Relaxed structures from a DFT study of these cases:
- Sn on Ga's site with added H near the interface of amorphous HfO2 on amorphous InGa3Zn2O8
- Sn on Ga's site near the interface of amorphous HfO2 on amorphous InGa3Zn2O8

They can include metastable forms and reference structures, such as a clean host or a free molecule. Learned potentials proposed many of the starting structures, and made any amorphous part.

A periodic cell (Ga29HHf40In10O160SnZn20), relaxed in r2SCAN:
261
Lattice="11 0 0 0 11 0 0 0 25.96" pbc="T T T"
Ga 0.856 4.83 0.209
O 0.611 1.324 0.37
Ga 1.793 9.337 0.542
O 4.5 5.727 0.745
O 4.257 10.986 0.662
O 0.532 8.023 0.816
O 3.431 8.447 0.914
Zn 4.742 1.886 0.982
O 10.249 5.81 0.961
In 9.706 2.441 1.078
O 7.657 9.963 1.319
Zn 7.249 0.852 1.696
O 1.811 5.508 1.695
O 7.162 5.851 1.697
Zn 7.061 7.957 1.77
In 9.753 9.818 1.808
O 1.007 10.358 1.913
Ga 1.373 1.3 2.114
O 6.194 2.612 2.126
Zn 5.687 4.568 2.073
Ga 4.478 9.771 2.088
O 3.132 2.023 2.177
Ga 0.477 6.769 2.279
O 9.014 7.781 2.311
O 9.313 0.859 2.446
O 0.566 3.049 2.366
Ga 8.868 5.585 2.521
In 3.439 6.766 2.46
O 8.855 3.704 2.55
Zn 2.614 3.838 2.7
O 5.217 8.081 2.838
O 5.728 0.061 2.98
O 1.66 7.86 3.178
O 4.22 4.888 3.376
O 3.31 10.155 3.468
Zn 7.512 2.836 3.622
O 10.552 5.793 3.568
Zn 4.005 1.004 3.706
Ga 1.458 9.682 3.698
Ga 0.146 4.07 3.884
O 1.132 0.769 4.03
O 10.265 9.648 3.97
O 8.124 6.047 4.269
In 10.036 0.809 4.468
In 9.019 7.949 4.457
Ga 6.702 10.663 4.465
O 1.876 4.272 4.566
Ga 5.427 7.897 4.688
O 7.071 8.9 4.689
O 3.446 6.911 4.815
O 7.958 1.018 4.884
O 10.202 2.962 5.009
O 6.537 3.538 5.085
Ga 3.442 5.067 5.154
O 3.628 1.927 5.294
Ga 7.149 5.174 5.514
O 1.593 9.404 5.57
O 5.83 6.425 5.673
O 5.825 0.259 5.973
In 1.83 1.213 6.015
Ga 2.706 8.059 6.019
Zn 4.989 2.908 6.172
O 4.517 8.717 6.296
O 9.687 7.908 6.419
O 10.739 0.348 6.498
Zn 10.955 9.34 6.61
Ga 7.417 1.18 6.723
Ga 10.38 3.385 6.783
O 4.035 4.554 6.839
Ga 4.652 10.412 7.072
O 10.472 5.141 7.23
O 7.871 5.169 7.234
O 0.986 2.633 7.313
Zn 5.558 7.195 7.371
O 2.961 0.044 7.451
Ga 9.035 6.602 7.546
O 6.252 2.347 7.573
O 9.016 2.318 7.551
O 1.979 7.407 7.568
O 8.236 10.778 7.678
O 7.31 7.633 8.144
Ga 9.869 0.59 8.189
Zn 0.853 5.889 8.22
O 0.285 9.896 8.59
O 5.686 10.364 8.592
In 7.641 3.627 8.682
Ga 7.362 9.414 8.71
Ga 4.119 4.678 8.784
O 4.491 6.705 8.886
Zn 1.651 2.653 9.031
Ga 2.093 10.387 8.955
O 3.685 2.858 9.117
O 10.074 6.893 9.122
Zn 5.389 1.63 9.177
Ga 2.767 7.416 9.285
O 5.944 4.666 9.547
O 2.33 5.477 9.511
O 3.368 9.197 9.604
Ga 10.549 8.694 9.868
O 8.798 9.394 9.92
O 9.85 1.038 10.014
O 1.791 0.774 10.082
O 7.107 2.092 10.111
In 6.286 6.67 10.168
O 1.185 7.817 10.302
O 8.857 4.179 10.443
O 6.382 8.82 10.461
Ga 4.897 9.938 10.474
Ga 9.538 5.892 10.645
O 4.753 0.715 10.73
O 1.128 3.248 10.757
Ga 8.262 0.942 10.983
O 8.136 6.912 11.132
In 3.235 2.043 11.169
Zn 0.291 0.348 11.279
Ga 1.862 4.907 11.393
Zn 7.264 3.48 11.588
O 3.586 4.119 11.566
Ga 8.003 8.866 11.588
O 10.987 5.474 11.672
O 10.577 9.544 11.696
In 10.318 3.17 12.026
O 5.148 6.778 11.966
H 4.158 8.523 12.184
O 7.585 10.696 12.166
Sn 1.476 8.447 12.306
O 4.595 9.371 12.385
O 8.411 2.088 12.484
Ga 4.726 5.113 12.524
O 2.197 6.425 12.778
O 0.177 1.425 12.863
O 3.043 1.099 13.011
O 6.247 4.181 12.953
O 1.403 3.911 13.296
Zn 5.975 7.958 13.346
O 7.843 8.28 13.35
O 10.768 7.662 13.557
Zn 10.203 9.603 13.718
Zn 3.374 10.277 13.662
O 9.799 4.284 13.766
Hf 0.317 5.685 13.821
Hf 1.712 2.135 14.047
Hf 7.471 0.789 14.066
O 4.328 5.216 14.367
O 2.378 8.582 14.445
Zn 8.862 7.258 14.633
O 5.849 2.036 14.688
O 8.888 10.615 14.755
Hf 3.295 6.889 14.909
Hf 5.769 4.009 15.035
O 5.085 7.893 15.022
O 0.417 10.475 15.05
O 8.621 2.121 15.266
O 6.121 10.607 15.269
O 1.681 5.678 15.352
O 3.203 2.621 15.506
O 7.378 5.072 15.524
O 10.095 5.978 15.588
O 3.267 10.731 15.568
O 0.65 1.98 15.76
Hf 9.178 4.077 15.758
Hf 10.043 0.766 16.035
Hf 4.657 1.048 16.096
O 7.968 7.871 16.213
Hf 1.622 9.401 16.211
Hf 6.214 8.899 16.517
O 2.756 7.538 16.782
O 0.052 8.059 16.797
O 5.491 3.942 17.034
O 0.001 4.056 16.964
Hf 0.731 6.16 17.09
Hf 1.913 2.962 17.16
O 10.168 10.354 17.506
O 5.986 1.191 17.622
O 5.523 7.179 17.599
O 8.489 4.268 17.669
O 9.605 1.808 17.824
Hf 6.882 5.62 17.817
Hf 9.196 8.473 17.782
O 3.547 1.856 17.892
O 7.56 9.709 17.936
O 2.201 4.803 18.029
O 5.011 9.69 18.023
O 2.27 10.033 17.958
Hf 3.726 8.075 18.535
O 1.105 1.771 18.589
O 8.272 6.826 18.705
Hf 5.322 2.833 18.811
Hf 10.09 3.624 18.86
O 10.778 5.73 18.885
O 1.692 7.515 19.099
Hf 10.105 0.418 19.233
Hf 2.708 0.484 19.334
Hf 6.445 10.935 19.251
O 6.122 4.75 19.431
O 10.155 8.411 19.588
O 3.868 6.406 19.698
O 6.958 2.082 19.797
O 4.661 0.934 20.013
Hf 1.806 5.609 19.952
O 8.406 10.803 20.143
O 8.88 4.499 20.23
O 3.299 9.417 20.176
O 0.795 10.773 20.179
O 0.743 3.891 20.325
O 9.875 2.083 20.435
O 4.209 3.432 20.429
Hf 9.484 6.47 20.453
Hf 0.981 8.768 20.577
O 6.174 9.745 20.965
O 2.379 1.593 21.155
Hf 4.76 5.296 21.205
Hf 7.652 3.247 21.282
O 0.414 6.751 21.3
O 8.087 7.669 21.334
Hf 0.568 2.282 21.524
O 2.676 5.572 21.774
Hf 8.138 9.617 21.819
Hf 4.403 9.039 21.907
Hf 4.227 1.996 22.001
O 6.66 4.88 21.991
O 5.314 7.163 22.027
O 10.302 9.464 21.961
O 2.292 8.418 22.202
O 6.245 2.125 22.494
O 9.14 5.678 22.462
O 4.245 10.96 22.542
O 8.719 2.787 22.94
O 4.254 3.95 22.909
Hf 7.247 6.663 22.946
O 0.482 3.47 23.124
Hf 1.626 6.738 23.098
O 0.429 0.927 23.231
O 7.199 8.698 23.49
O 8.683 10.745 23.507
Hf 10.681 10.143 23.772
Hf 9.66 4.361 23.871
O 3.165 1.709 24.036
O 0.313 8.181 23.984
O 4.273 8.914 24.043
Hf 7.099 2.187 24.398
O 3.103 6.338 24.421
O 0.305 5.772 24.532
O 5.786 5.94 24.471
Hf 3.91 10.856 24.567
O 6.06 0.3 24.695
Hf 1.263 2.174 24.662
O 8.468 6.557 24.726
Hf 4.135 4.463 24.792
O 1.894 10.277 24.943
O 8.029 3.909 25.058
Hf 7.486 9.947 25.145
O 5.421 2.99 25.402
Hf 10.176 7.337 25.408
Hf 4.63 7.433 25.368
O 10.668 3.484 25.526
O 2.324 3.812 25.492
O 9.595 9.401 25.532
Zn 7.197 5.461 25.802
O 8.2 1.266 25.878
O 6.288 8.367 25.955

A periodic cell (Ga29HHf40In10O160SnZn20), relaxed in r2SCAN:
261
Lattice="11 0 0 0 11 0 0 0 25.96" pbc="T T T"
O 6.271 8.379 0.009
Ga 0.848 4.824 0.213
O 0.607 1.319 0.366
Ga 1.787 9.335 0.545
O 4.237 10.987 0.666
O 4.492 5.722 0.754
O 0.498 8.048 0.835
O 3.42 8.444 0.92
Zn 4.75 1.882 0.988
O 10.249 5.809 0.957
In 9.708 2.444 1.075
O 7.668 9.962 1.318
Zn 7.26 0.855 1.688
O 1.807 5.513 1.692
O 7.152 5.847 1.698
Zn 7.055 7.957 1.773
In 9.762 9.807 1.802
O 1.021 10.364 1.915
Ga 1.378 1.3 2.107
O 6.202 2.612 2.129
Zn 5.685 4.563 2.082
Ga 4.469 9.767 2.088
O 3.134 2.024 2.17
O 0.567 3.054 2.347
Ga 0.477 6.774 2.278
O 8.999 7.769 2.313
O 9.321 0.857 2.432
O 8.866 3.716 2.546
Ga 8.861 5.6 2.523
In 3.436 6.759 2.475
Zn 2.608 3.833 2.696
O 5.207 8.075 2.844
O 5.727 0.058 2.945
O 1.669 7.864 3.166
O 4.213 4.878 3.378
O 3.318 10.158 3.482
Zn 7.526 2.846 3.622
O 10.548 5.806 3.566
Zn 4.016 1.007 3.704
Ga 1.466 9.683 3.697
Ga 0.129 4.073 3.862
O 1.134 0.775 4.019
O 10.259 9.646 3.956
O 8.12 6.048 4.275
Ga 6.707 10.664 4.427
In 10.037 0.81 4.451
In 9.017 7.949 4.459
O 1.855 4.261 4.557
Ga 5.429 7.902 4.691
O 7.07 8.906 4.678
O 3.417 6.884 4.828
O 7.959 1.018 4.856
O 10.188 2.969 4.989
O 6.55 3.541 5.087
Ga 3.423 5.044 5.149
O 3.617 1.981 5.255
Ga 7.142 5.183 5.522
O 1.569 9.372 5.557
O 5.824 6.434 5.679
O 5.794 0.292 5.897
In 1.827 1.265 5.986
Ga 2.689 8.043 6.025
Zn 4.996 2.905 6.162
O 4.504 8.708 6.276
O 9.665 7.924 6.425
O 10.745 0.365 6.469
Zn 10.94 9.352 6.602
Ga 7.399 1.177 6.688
Ga 10.359 3.413 6.76
O 4.035 4.546 6.828
Ga 4.654 10.414 7.016
O 10.431 5.167 7.213
O 0.969 2.668 7.286
O 7.839 5.192 7.253
O 2.951 0.034 7.375
Zn 5.533 7.199 7.381
O 8.997 2.34 7.514
O 6.247 2.337 7.562
Ga 8.991 6.639 7.566
O 1.948 7.441 7.593
O 8.235 10.785 7.649
Ga 9.852 0.626 8.132
O 7.285 7.66 8.144
Zn 0.82 5.911 8.18
O 5.697 10.417 8.507
O 0.27 9.925 8.574
In 7.62 3.626 8.675
Ga 7.308 9.446 8.709
Ga 4.135 4.669 8.76
O 4.444 6.678 8.878
Ga 2.111 10.358 8.881
Zn 1.699 2.661 8.98
Zn 5.452 1.462 9.126
O 3.698 2.858 9.09
O 10.065 6.929 9.129
Ga 2.72 7.418 9.322
O 2.268 5.472 9.492
O 5.937 4.664 9.558
O 3.367 9.186 9.577
Ga 10.514 8.751 9.864
O 8.745 9.428 9.945
O 1.88 0.789 9.977
O 9.832 1.091 9.951
O 7.103 2.084 10.099
In 6.234 6.672 10.181
O 8.835 4.197 10.438
O 1.154 7.921 10.367
O 6.304 8.825 10.441
Ga 9.52 5.917 10.649
O 4.781 0.657 10.712
O 1.063 3.18 10.716
Ga 4.763 9.845 10.724
Ga 8.263 0.935 10.956
Zn 0.355 0.506 11.079
In 3.318 2.013 11.117
O 8.099 6.92 11.112
Ga 1.817 4.827 11.301
Zn 7.27 3.47 11.575
O 3.557 4.062 11.567
Ga 7.895 8.885 11.587
O 10.6 9.73 11.642
O 10.97 5.437 11.668
O 5.014 6.67 11.93
In 10.289 3.176 12.009
H 3.235 6.728 12.206
O 7.571 10.738 12.167
Sn 1.369 8.594 12.378
O 8.451 2.084 12.462
Ga 4.759 4.987 12.533
O 2.315 6.455 12.45
O 4.527 9.374 12.474
O 0.164 1.354 12.859
O 3.012 1.128 12.972
O 6.253 4.069 12.998
O 1.386 3.931 13.24
Zn 5.738 8.075 13.236
O 7.64 8.311 13.298
O 10.759 7.582 13.438
Zn 10.433 10.503 13.442
Zn 3.4 10.287 13.634
O 9.777 4.249 13.779
Hf 0.252 5.651 13.838
Hf 1.756 2.186 14.039
Hf 7.46 0.785 14.076
O 4.313 5.189 14.37
Zn 9.046 7.736 14.464
O 2.337 8.384 14.524
O 5.824 1.994 14.732
O 8.953 10.667 14.712
Hf 5.718 3.964 15.092
Hf 3.415 6.88 15.132
O 5.142 7.891 15.066
O 0.477 10.522 15.098
O 8.608 2.131 15.293
O 1.698 5.677 15.288
O 6.191 10.594 15.316
O 3.21 2.592 15.495
O 3.293 10.654 15.533
O 7.312 5.027 15.605
O 10.122 5.948 15.591
O 0.645 2.007 15.723
Hf 9.13 4.108 15.764
Hf 10.048 0.797 16.088
Hf 4.676 0.964 16.127
O 8.104 7.965 16.121
Hf 1.625 9.366 16.214
Hf 6.297 8.866 16.513
O 0.099 8.015 16.813
O 2.785 7.48 16.91
O 10.991 4.013 16.983
Hf 0.711 6.08 17.043
O 5.429 3.937 17.085
Hf 1.914 2.926 17.165
O 10.208 10.335 17.51
O 6.009 1.178 17.637
O 5.586 7.159 17.605
O 8.497 4.237 17.703
Hf 9.242 8.445 17.779
O 3.552 1.807 17.881
O 9.594 1.776 17.862
Hf 6.882 5.564 17.855
O 2.201 4.776 18.005
O 5.054 9.688 18.007
O 7.605 9.672 17.976
O 2.323 9.994 17.957
O 1.112 1.729 18.571
Hf 3.766 8.094 18.596
O 8.295 6.803 18.677
Hf 5.315 2.792 18.84
Hf 10.105 3.603 18.88
O 10.805 5.732 18.889
O 1.742 7.542 19.195
Hf 10.113 0.376 19.258
Hf 2.724 0.45 19.34
Hf 6.467 10.914 19.259
O 6.168 4.683 19.486
O 10.166 8.405 19.61
O 3.903 6.367 19.682
O 6.968 2.057 19.811
Hf 1.821 5.61 19.94
O 4.672 0.928 20.015
O 3.347 9.438 20.206
O 0.816 10.752 20.185
O 8.414 10.797 20.17
O 0.769 3.873 20.314
O 8.912 4.489 20.262
O 9.912 2.056 20.434
O 4.197 3.422 20.443
Hf 9.493 6.47 20.462
Hf 0.978 8.759 20.624
O 6.18 9.737 20.971
O 2.389 1.568 21.155
Hf 4.753 5.285 21.229
Hf 7.624 3.264 21.275
O 0.406 6.731 21.325
O 8.087 7.663 21.338
Hf 0.587 2.273 21.525
O 2.68 5.577 21.769
Hf 8.138 9.612 21.835
Hf 4.423 9.04 21.94
Hf 4.222 1.992 22.019
O 6.65 4.884 22.025
O 5.309 7.158 22.033
O 10.3 9.46 21.982
O 2.307 8.41 22.221
O 6.238 2.13 22.499
O 9.133 5.693 22.489
O 4.266 10.963 22.562
O 8.715 2.785 22.917
O 4.242 3.947 22.923
Hf 7.242 6.668 22.962
O 0.493 3.469 23.119
Hf 1.627 6.729 23.108
O 0.428 0.927 23.234
O 7.165 8.71 23.487
O 8.678 10.743 23.517
Hf 9.67 4.339 23.85
Hf 10.684 10.144 23.792
O 3.163 1.707 24.039
O 0.324 8.18 23.995
O 4.266 8.915 24.065
Hf 7.099 2.191 24.397
O 3.1 6.332 24.43
O 0.299 5.767 24.532
O 5.78 5.941 24.483
Hf 3.905 10.855 24.581
O 6.059 0.307 24.713
Hf 1.262 2.172 24.665
O 8.438 6.615 24.75
Hf 4.133 4.462 24.809
O 1.884 10.277 24.944
O 8.032 3.923 25.036
Hf 7.483 9.946 25.15
O 5.425 2.99 25.408
Hf 10.172 7.331 25.407
Hf 4.624 7.429 25.385
O 10.665 3.48 25.517
O 2.32 3.808 25.5
O 9.593 9.404 25.529
Zn 7.202 5.462 25.804
O 8.204 1.28 25.875

A periodic cell (Ga29HHf40In10O160SnZn20, charge +2), relaxed in r2SCAN:
261
Lattice="11 0 0 0 11 0 0 0 25.96" pbc="T T T"
O 6.285 8.414 0.009
Ga 0.842 4.931 0.163
O 0.608 1.434 0.469
Ga 1.801 9.406 0.561
O 4.333 10.967 0.653
O 4.515 5.762 0.755
Zn 4.825 1.864 0.937
O 0.474 8.147 0.87
O 3.42 8.474 0.92
O 10.263 5.886 0.958
In 9.713 2.459 1.078
O 7.712 9.974 1.336
O 1.816 5.617 1.641
Zn 7.305 0.861 1.741
O 7.196 5.86 1.713
Zn 7.096 7.975 1.771
In 9.795 9.823 1.853
Zn 5.709 4.574 2.01
O 1.042 10.407 1.964
O 3.194 1.988 2.103
Ga 4.517 9.782 2.102
Ga 1.418 1.325 2.182
O 6.211 2.627 2.151
Zn 2.667 3.865 2.262
Ga 0.471 6.837 2.292
In 3.461 6.807 2.435
O 9.04 7.795 2.37
O 9.363 0.883 2.483
O 0.788 3.145 2.547
Ga 8.911 5.589 2.543
O 8.898 3.709 2.55
O 5.27 8.092 2.831
O 5.788 0.065 2.98
O 1.686 7.883 3.218
O 4.132 4.754 3.276
O 3.36 10.203 3.491
Zn 7.512 2.928 3.625
O 10.599 5.804 3.578
Zn 4.103 1.067 3.667
Ga 1.516 9.707 3.735
Ga 0.313 4.156 4.034
O 1.157 0.756 4.09
O 10.274 9.662 4.052
O 8.168 6.033 4.306
In 10.052 0.823 4.516
In 9.044 7.937 4.511
Ga 6.723 10.607 4.469
O 3.609 6.862 4.689
Ga 5.48 7.798 4.687
O 7.086 8.851 4.748
O 7.984 0.937 4.959
O 10.304 2.972 5.061
O 1.781 4.63 5.109
Ga 3.604 4.984 5.061
O 3.647 2.11 5.175
O 6.634 3.561 5.173
Ga 7.291 5.189 5.638
O 1.631 9.323 5.602
O 5.858 6.325 5.736
O 5.761 0.236 5.926
Ga 2.727 7.929 5.903
In 1.924 1.276 5.976
Zn 5.056 2.873 6.189
O 4.514 8.628 6.274
O 9.763 7.832 6.466
O 10.78 0.347 6.593
Zn 10.96 9.331 6.579
Ga 7.347 1.066 6.743
Ga 10.42 3.301 6.857
O 3.926 4.467 6.89
Ga 4.642 10.31 7.031
Zn 1.698 5.025 7.109
O 1.164 2.721 7.294
O 8.107 5.184 7.327
O 2.08 7.011 7.35
O 2.971 0.038 7.363
O 10.761 5.011 7.384
Zn 5.525 7.195 7.397
O 6.271 2.292 7.598
O 9.058 2.287 7.609
Ga 9.546 6.4 7.58
O 8.18 10.712 7.767
Ga 9.793 0.568 8.193
O 7.093 7.669 8.376
O 0.294 9.726 8.63
O 5.616 10.367 8.575
In 7.666 3.564 8.694
Ga 2.095 10.243 8.794
Ga 4.222 4.511 8.87
O 4.498 6.503 8.887
Ga 7.231 9.417 8.875
Zn 1.857 2.413 9.006
Ga 2.724 7.091 9.095
Zn 5.458 1.31 9.211
O 3.84 2.664 9.225
O 9.993 7.003 9.307
O 3.284 8.942 9.317
O 2.396 5.168 9.44
O 6.014 4.55 9.65
O 2.042 0.623 9.989
O 9.809 0.901 10.022
Ga 10.422 8.755 9.961
O 7.109 1.96 10.087
In 6.261 6.638 10.178
O 8.673 9.416 10.18
O 1.305 7.557 10.429
O 8.813 4.156 10.512
O 0.83 2.919 10.597
H 0.834 6.702 10.622
Ga 9.46 5.879 10.728
O 6.139 8.807 10.704
Ga 4.466 9.627 10.688
O 4.874 0.403 10.911
Zn 0.463 0.587 11.039
Ga 8.221 0.838 11.034
Ga 1.701 4.452 11.129
In 3.474 1.818 11.28
O 8.05 6.866 11.279
Zn 7.072 3.439 11.504
O 0.129 5.484 11.519
O 3.423 3.912 11.64
O 0.1 9.603 11.67
Ga 7.756 8.803 11.771
O 5.079 6.625 11.947
In 10.124 3.103 12.037
O 3.304 9.203 12.111
O 7.652 10.649 12.322
Sn 1.498 8.248 12.446
O 8.257 2.084 12.486
Ga 4.487 5.037 12.565
O 10.941 1.249 12.777
O 6.042 4.081 12.896
O 2.872 0.947 13.035
O 2.297 6.438 12.98
O 1.234 3.709 13.156
O 10.747 7.478 13.328
Zn 5.951 7.462 13.423
Zn 10.37 10.44 13.43
O 7.669 8.206 13.505
O 9.717 4.335 13.688
Hf 0.367 5.564 13.792
Zn 3.47 10.177 13.78
Hf 7.399 0.811 14.13
Hf 1.505 1.948 14.08
O 2.04 8.656 14.384
O 4.36 5.299 14.451
Zn 9.031 7.411 14.614
O 5.712 2.043 14.691
O 8.971 10.703 14.754
Hf 3.208 6.952 14.888
O 4.922 8.078 14.896
Hf 5.839 4.041 15
O 0.622 10.961 15.029
O 8.448 2.186 15.31
O 6.118 10.645 15.272
O 1.693 5.594 15.388
O 2.93 2.449 15.486
O 7.425 5.101 15.464
O 10.158 5.979 15.527
O 0.228 2.418 15.623
O 3.35 10.587 15.634
Hf 9.233 4.098 15.759
Hf 9.958 0.922 16.094
Hf 4.579 1.075 16.121
O 7.955 7.866 16.215
Hf 1.452 9.55 16.278
Hf 6.211 8.927 16.465
O 2.634 7.684 16.716
O 10.959 8.113 16.703
O 5.474 3.983 16.979
Hf 1.819 3.085 17.132
O 10.978 4.195 17.1
Hf 0.716 6.238 17.091
O 10.361 10.426 17.445
O 5.458 7.211 17.457
O 5.932 1.246 17.607
O 8.478 4.351 17.638
Hf 6.88 5.701 17.76
Hf 9.162 8.547 17.766
O 7.601 9.85 17.828
O 9.492 1.856 17.87
O 3.508 1.987 17.888
O 2.208 4.891 18.04
O 5.06 9.704 18.034
O 2.264 10.111 17.958
O 1.045 1.809 18.464
Hf 3.684 8.161 18.485
O 8.24 6.923 18.703
Hf 5.3 2.92 18.779
Hf 10.042 3.695 18.904
O 10.758 5.842 18.913
O 1.655 7.596 19.061
Hf 6.426 0.004 19.225
Hf 10.088 0.449 19.236
Hf 2.689 0.585 19.328
O 6.085 4.858 19.368
O 10.138 8.535 19.561
O 3.853 6.53 19.68
O 6.934 2.166 19.778
Hf 1.774 5.689 19.945
O 4.64 0.999 19.991
O 3.277 9.494 20.147
O 8.378 10.856 20.121
O 8.84 4.582 20.239
O 0.794 10.866 20.182
O 0.715 3.952 20.319
O 9.891 2.117 20.433
O 4.226 3.507 20.426
Hf 9.464 6.557 20.458
Hf 0.975 8.849 20.565
O 6.156 9.824 20.953
O 2.362 1.696 21.13
Hf 4.748 5.39 21.168
Hf 7.612 3.312 21.286
O 0.4 6.849 21.302
O 8.07 7.748 21.336
Hf 0.553 2.35 21.558
O 2.668 5.652 21.752
Hf 8.104 9.694 21.822
Hf 4.387 9.113 21.884
Hf 4.221 2.073 21.993
O 6.638 4.959 21.963
O 5.3 7.238 22.033
O 10.283 9.536 21.955
O 2.288 8.498 22.185
O 4.224 0.032 22.535
O 6.238 2.195 22.499
O 9.13 5.748 22.467
O 8.732 2.849 22.913
O 4.24 4.02 22.895
Hf 7.234 6.731 22.948
Hf 1.638 6.821 23.089
O 0.511 3.53 23.163
O 0.424 0.996 23.266
O 7.184 8.764 23.494
O 8.658 10.826 23.504
Hf 10.655 10.21 23.763
Hf 9.666 4.418 23.86
O 0.349 8.269 24.006
O 4.257 8.974 24.039
O 3.174 1.791 24.053
Hf 7.126 2.227 24.392
O 3.098 6.378 24.426
O 0.299 5.849 24.508
O 5.787 5.988 24.477
Hf 3.925 10.919 24.565
O 6.072 0.364 24.686
Hf 1.276 2.215 24.709
O 8.466 6.644 24.733
Hf 4.147 4.506 24.778
O 8.041 3.966 25.039
O 1.905 10.402 24.995
Hf 7.486 9.992 25.16
O 5.45 3.045 25.403
Hf 10.177 7.415 25.402
Hf 4.629 7.493 25.354
O 10.672 3.55 25.544
O 9.583 9.46 25.504
O 2.342 3.86 25.575
Zn 7.22 5.521 25.802
O 8.204 1.315 25.905
